Relaxed structures: Im-3m Na(110) on Pbam Ti9Se2(100)

9 cells of Na(110) on 2 of Ti9Se2(100), with [1-13] along [001]; the film is strained by +0.8% and −5.0% in the plane and +0.9% along its normal. The learned potential PET-MAD placed the film on the substrate, for up to three pairs of terminations. DFT then relaxed up to 6 Å on each side of the interface, with the rest of the substrate held and the rest of the film rigid, and the same atoms of each slab alone.

The interface (Na36Se16Ti72), relaxed in r2SCAN+rVV10:
124
Lattice="6.9377 0 0 0 15.3812 0 0 0 38.4" pbc="T T F"
Ti 1.729 2.101 7.263
Ti 5.198 2.101 7.263
Se 1.734 4.597 7.818
Se 5.203 4.597 7.818
Se 1.73 10.787 7.83
Se 5.199 10.787 7.83
Ti 3.462 0.084 7.901
Ti 6.931 0.084 7.901
Ti -0.001 6.42 8.425
Ti 3.468 6.42 8.425
Ti 1.728 13.261 8.432
Ti 5.197 13.261 8.432
Ti 1.736 8.605 9.146
Ti 5.204 8.605 9.146
Ti 0.001 3.174 9.231
Ti 3.469 3.174 9.231
Ti 1.734 0.844 9.685
Ti 5.203 0.844 9.685
Ti 3.468 10.896 9.742
Ti 6.936 10.896 9.742
Ti 1.733 5.537 10.396
Ti 5.202 5.537 10.396
Ti 0.001 14.131 10.358
Ti 3.47 14.131 10.358
Ti 0 7.668 10.969
Ti 3.469 7.668 10.969
Se 1.734 12.345 11.039
Se 5.203 12.345 11.039
Se 1.733 3.032 11.245
Se 5.202 3.032 11.245
Ti -0.001 1.206 11.833
Ti 3.468 1.206 11.833
Ti 1.735 9.798 11.765
Ti 5.204 9.798 11.765
Ti 0 4.471 12.579
Ti 3.469 4.471 12.579
Ti 1.734 14.518 12.595
Ti 5.203 14.518 12.595
Ti 1.734 6.827 12.973
Ti 5.203 6.827 12.973
Ti 0 12.162 12.989
Ti 3.469 12.162 12.989
Ti 0 8.873 13.74
Ti 3.469 8.873 13.74
Ti 1.734 2.145 13.826
Ti 5.203 2.145 13.826
Se 1.734 10.718 14.361
Se 5.203 10.718 14.361
Ti 0 0 14.483
Ti 3.469 0 14.483
Se 1.734 4.664 14.605
Se 5.203 4.664 14.605
Ti 1.735 13.232 15.137
Ti 5.202 13.233 15.134
Ti 0.001 6.51 15.182
Ti 3.468 6.5 15.185
Ti 0.001 3.199 15.959
Ti 3.468 3.196 15.953
Ti 1.773 8.519 15.981
Ti 5.165 8.512 15.98
Ti 0.002 10.904 16.325
Ti 3.467 10.926 16.319
Ti 1.734 0.843 16.485
Ti 5.202 0.845 16.48
Ti 1.724 5.605 17.222
Ti 5.215 5.607 17.218
Ti 0 14.165 17.22
Ti 3.467 14.166 17.225
Se 1.732 12.305 17.692
Se 5.207 12.305 17.679
Ti 0.008 7.75 17.919
Se 1.738 3.042 18.034
Se 5.199 3.043 18.029
Ti 3.462 7.676 18.04
Ti 1.763 9.79 18.492
Ti 5.165 9.788 18.479
Ti 3.472 1.142 18.736
Ti 6.932 1.154 18.745
Ti 3.471 4.748 19.156
Ti 6.935 4.678 19.154
Ti 1.716 14.377 19.34
Ti 5.21 14.366 19.342
Ti 3.484 11.908 19.546
Ti 6.927 11.91 19.543
Ti 1.653 6.863 19.825
Ti 5.297 6.863 19.797
Ti 6.907 9.059 20.372
Ti 3.461 8.976 20.516
Na 1.801 2.431 21.316
Na 5.168 2.42 21.384
Na 6.868 14.834 22.137
Na 3.392 14.673 22.178
Na 0.125 5.126 22.382
Na 3.679 5.796 22.41
Na 1.768 11.518 22.359
Na 5.286 11.452 22.358
Na 0.852 8.092 23.133
Na 3.714 8.927 24.554
Na 1.525 1.994 25.046
Na 5.257 3.528 25.192
Na 4.65 0.23 25.362
Na 0.798 13.886 25.392
Na 0.183 10.417 25.525
Na 3.896 12.281 25.471
Na 2.265 5.462 25.557
Na 6.014 6.798 25.643
Na 6.55 1.062 28.359
Na 3.467 2.771 28.359
Na 0.384 4.48 28.359
Na 4.238 6.189 28.359
Na 1.154 7.899 28.359
Na 5.009 9.607 28.359
Na 1.925 11.316 28.359
Na 5.779 13.026 28.359
Na 2.696 14.735 28.359
Na 4.623 0.212 31.342
Na 1.54 1.921 31.342
Na 5.394 3.63 31.342
Na 2.311 5.339 31.342
Na 6.165 7.048 31.342
Na 3.082 8.757 31.342
Na 6.936 10.466 31.342
Na 3.853 12.175 31.342
Na 0.769 13.884 31.342

The strained slab of Im-3m Na(110) alone (Na36), relaxed in r2SCAN+rVV10:
36
Lattice="6.9377 0 0 0 15.3812 0 0 0 22.4" pbc="T T F"
Na 6.474 1.125 6.772
Na 3.39 2.834 6.772
Na 0.307 4.543 6.772
Na 4.161 6.252 6.772
Na 1.078 7.961 6.772
Na 4.932 9.67 6.772
Na 1.849 11.379 6.772
Na 5.703 13.088 6.772
Na 2.619 14.797 6.772
Na 4.545 0.267 9.695
Na 1.462 1.976 9.695
Na 5.316 3.685 9.695
Na 2.232 5.394 9.695
Na 6.087 7.103 9.695
Na 3.003 8.812 9.695
Na 6.857 10.521 9.695
Na 3.774 12.23 9.695
Na 0.691 13.939 9.695
Na 6.476 1.118 12.646
Na 3.393 2.827 12.646
Na 0.309 4.536 12.646
Na 4.163 6.245 12.646
Na 1.08 7.954 12.646
Na 4.934 9.663 12.646
Na 1.851 11.372 12.646
Na 5.705 13.081 12.646
Na 2.622 14.79 12.646
Na 4.549 0.267 15.628
Na 1.466 1.976 15.628
Na 5.32 3.685 15.628
Na 2.236 5.394 15.628
Na 6.091 7.103 15.628
Na 3.007 8.812 15.628
Na 6.862 10.521 15.628
Na 3.778 12.23 15.628
Na 0.695 13.939 15.628

The interface (Na36Se16Ti72), relaxed in r2SCAN+rVV10:
124
Lattice="6.9377 0 0 0 15.3812 0 0 0 38.4" pbc="T T F"
Ti 0 6.208 7.228
Ti 3.469 6.208 7.228
Ti 1.732 8.278 7.917
Ti 5.201 8.278 7.917
Ti 3.464 3.416 8.153
Ti 6.933 3.416 8.153
Ti 1.727 1.017 8.299
Ti 5.196 1.017 8.299
Ti 3.466 10.461 8.613
Ti 6.935 10.461 8.613
Ti 3.463 14.206 9.01
Ti 6.932 14.206 9.01
Ti 1.734 5.522 9.141
Ti 5.203 5.522 9.141
Se 1.731 12.267 9.493
Se 5.2 12.267 9.493
Ti 0 7.696 9.735
Ti 3.469 7.696 9.735
Se 1.731 3.022 9.988
Se 5.199 3.022 9.988
Ti 3.467 1.185 10.459
Ti 6.936 1.185 10.459
Ti 1.734 9.764 10.493
Ti 5.202 9.764 10.493
Ti 1.732 14.445 11.134
Ti 5.201 14.445 11.134
Ti 3.467 4.429 11.336
Ti 6.936 4.429 11.336
Ti 3.467 12.131 11.581
Ti 6.936 12.131 11.581
Ti 1.733 6.831 11.696
Ti 5.202 6.831 11.696
Ti 1.734 2.146 12.517
Ti 5.202 2.146 12.517
Ti -0.001 8.891 12.467
Ti 3.468 8.891 12.467
Se 1.734 10.718 13.008
Se 5.203 10.718 13.008
Ti 0 0 13.13
Ti 3.469 0 13.13
Se 1.734 4.664 13.252
Se 5.203 4.664 13.252
Ti 1.734 13.236 13.786
Ti 5.203 13.236 13.786
Ti 0 6.508 13.872
Ti 3.469 6.508 13.872
Ti 0 3.22 14.624
Ti 3.469 3.22 14.624
Ti 1.734 8.554 14.639
Ti 5.203 8.554 14.639
Ti 1.732 0.88 15.034
Ti 5.209 0.878 15.036
Ti 0 10.893 15.048
Ti 3.469 10.902 15.046
Ti 0.002 14.188 15.718
Ti 3.469 14.198 15.744
Ti 1.733 5.621 15.884
Ti 5.203 5.621 15.886
Se 1.741 12.361 16.363
Se 5.197 12.361 16.364
Se 1.738 3.075 16.628
Se 5.201 3.073 16.628
Ti 3.47 7.749 16.647
Ti 6.932 7.756 16.642
Ti 1.741 9.85 17.212
Ti 5.191 9.851 17.215
Ti 0.004 1.246 17.308
Ti 3.47 1.224 17.298
Ti 6.935 4.547 17.957
Ti 3.469 4.554 17.961
Ti 1.709 14.543 17.964
Ti 5.243 14.548 17.959
Ti 6.937 12.174 18.334
Ti 3.47 12.251 18.409
Ti 1.725 6.802 18.468
Ti 5.203 6.801 18.479
Ti 1.789 2.04 19.236
Ti 5.161 2.041 19.233
Ti 3.459 8.906 19.208
Ti 6.93 8.907 19.198
Ti 0.013 0.059 19.805
Se 1.734 10.808 19.765
Se 5.197 10.802 19.78
Ti 3.482 15.227 19.799
Se 1.731 4.546 19.898
Se 5.202 4.549 19.903
Ti 1.508 13.319 20.395
Ti 5.443 13.32 20.377
Na 0.006 6.393 21.429
Na 3.418 6.406 21.402
Na 6.928 3.048 21.912
Na 3.485 3.111 21.944
Na 5.056 9.126 22.306
Na 1.512 9.358 22.331
Na 3.541 12.186 22.574
Na 1.943 0.237 22.659
Na 5.354 0.193 22.671
Na 0.055 12.579 23.779
Na 5.328 5.773 24.938
Na 2.107 7.177 25.054
Na 1.371 3.752 25.203
Na 4.522 2.291 25.398
Na 6.105 9.334 25.455
Na 2.791 10.61 25.485
Na 3.882 14.058 25.483
Na 0.6 0.368 25.647
Na 2.571 1.313 28.313
Na 6.425 3.022 28.313
Na 3.342 4.731 28.313
Na 0.259 6.44 28.313
Na 4.113 8.149 28.313
Na 1.029 9.858 28.313
Na 4.884 11.567 28.313
Na 1.8 13.276 28.313
Na 5.654 14.985 28.313
Na 0.644 0.462 31.295
Na 4.498 2.171 31.295
Na 1.415 3.88 31.295
Na 5.269 5.589 31.295
Na 2.186 7.298 31.295
Na 6.04 9.008 31.295
Na 2.957 10.716 31.295
Na 6.811 12.425 31.295
Na 3.728 14.135 31.295

The interface (Na36Se16Ti72), relaxed in r2SCAN+rVV10:
124
Lattice="6.9377 0 0 0 15.3812 0 0 0 38.4" pbc="T T F"
Ti 1.733 8.364 7.1
Ti 5.201 8.364 7.1
Ti 3.466 10.482 7.75
Ti 6.935 10.482 7.75
Ti 1.726 5.647 8.339
Ti 5.195 5.647 8.339
Ti 3.466 14.136 8.276
Ti 6.935 14.136 8.276
Se 1.733 12.278 8.649
Se 5.202 12.278 8.649
Se 1.73 3.118 8.933
Se 5.199 3.118 8.933
Ti 3.467 7.769 8.966
Ti 6.936 7.769 8.966
Ti 3.465 1.254 9.462
Ti 6.934 1.254 9.462
Ti 1.734 9.809 9.637
Ti 5.203 9.809 9.637
Ti 1.732 14.49 10.258
Ti 5.201 14.49 10.258
Ti 3.466 4.507 10.373
Ti 6.935 4.507 10.373
Ti 3.468 12.151 10.722
Ti 6.936 12.151 10.722
Ti 1.733 6.826 10.818
Ti 5.202 6.826 10.818
Ti 1.735 2.156 11.511
Ti 5.204 2.156 11.511
Ti -0.001 8.916 11.592
Ti 3.468 8.916 11.592
Ti 0 -0.001 12.142
Ti 3.469 -0.001 12.142
Se 1.734 10.747 12.138
Se 5.203 10.747 12.138
Se 1.734 4.662 12.375
Se 5.202 4.662 12.375
Ti 1.734 13.236 12.865
Ti 5.203 13.236 12.865
Ti 0 6.508 12.951
Ti 3.469 6.508 12.951
Ti 0 3.22 13.702
Ti 3.469 3.22 13.702
Ti 1.734 8.554 13.718
Ti 5.203 8.554 13.718
Ti 1.734 0.864 14.096
Ti 5.203 0.864 14.096
Ti 0 10.91 14.112
Ti 3.469 10.91 14.112
Ti 1.734 5.545 14.949
Ti 5.203 5.545 14.949
Ti 0 14.199 14.863
Ti 3.469 14.199 14.863
Se 1.734 12.341 15.476
Se 5.203 12.343 15.477
Se 1.736 3.048 15.683
Se 5.206 3.047 15.684
Ti 0.006 7.704 15.656
Ti 3.466 7.699 15.653
Ti 0.004 1.211 16.304
Ti 3.471 1.205 16.29
Ti 5.203 9.829 16.35
Ti 1.738 9.829 16.354
Ti 0.006 4.499 17.029
Ti 3.472 4.497 17.035
Ti 5.226 14.526 17.044
Ti 1.714 14.515 17.053
Ti 0.003 12.199 17.516
Ti 3.466 12.207 17.512
Ti 5.212 6.84 17.56
Ti 1.736 6.853 17.576
Ti 1.749 2.18 18.234
Ti 5.202 2.171 18.236
Ti 3.49 8.931 18.397
Ti 6.925 8.927 18.421
Ti 3.472 0.099 18.805
Ti 0.012 0.149 18.891
Se 5.198 10.849 18.95
Se 1.736 10.828 18.971
Se 5.213 4.632 19.073
Se 1.739 4.654 19.083
Ti 1.71 13.41 19.543
Ti 5.203 13.437 19.525
Ti 3.504 6.451 19.666
Ti 6.928 6.454 19.696
Ti 0.019 2.941 20.156
Ti 3.454 2.973 20.198
Ti 1.825 0.817 20.747
Ti 5.167 0.837 20.738
Na 1.971 8.857 21.522
Na 6.681 11.283 21.575
Na 5.274 8.242 21.957
Na 5.126 4.877 22.413
Na 1.73 5.47 22.473
Na 3.415 13.414 22.464
Na 6.918 14.336 22.702
Na 0.46 2.396 23.233
Na 3.789 1.775 23.323
Na 0.426 8.589 25.036
Na 4.383 10.531 24.958
Na 3.575 7.157 25.254
Na 1.184 11.948 25.284
Na 1.927 0.048 25.625
Na 6.542 5.289 25.602
Na 5.075 13.884 25.626
Na 2.75 3.805 25.74
Na 5.819 1.862 25.964
Na 3.901 1.032 28.514
Na 0.818 2.741 28.514
Na 4.672 4.45 28.514
Na 1.589 6.159 28.514
Na 5.443 7.868 28.514
Na 2.36 9.577 28.514
Na 6.214 11.286 28.514
Na 3.131 12.995 28.514
Na 0.047 14.704 28.514
Na 1.974 0.181 31.497
Na 5.829 1.89 31.497
Na 2.745 3.599 31.497
Na 6.599 5.308 31.497
Na 3.516 7.017 31.497
Na 0.433 8.726 31.497
Na 4.287 10.435 31.497
Na 1.204 12.144 31.497
Na 5.058 13.853 31.497
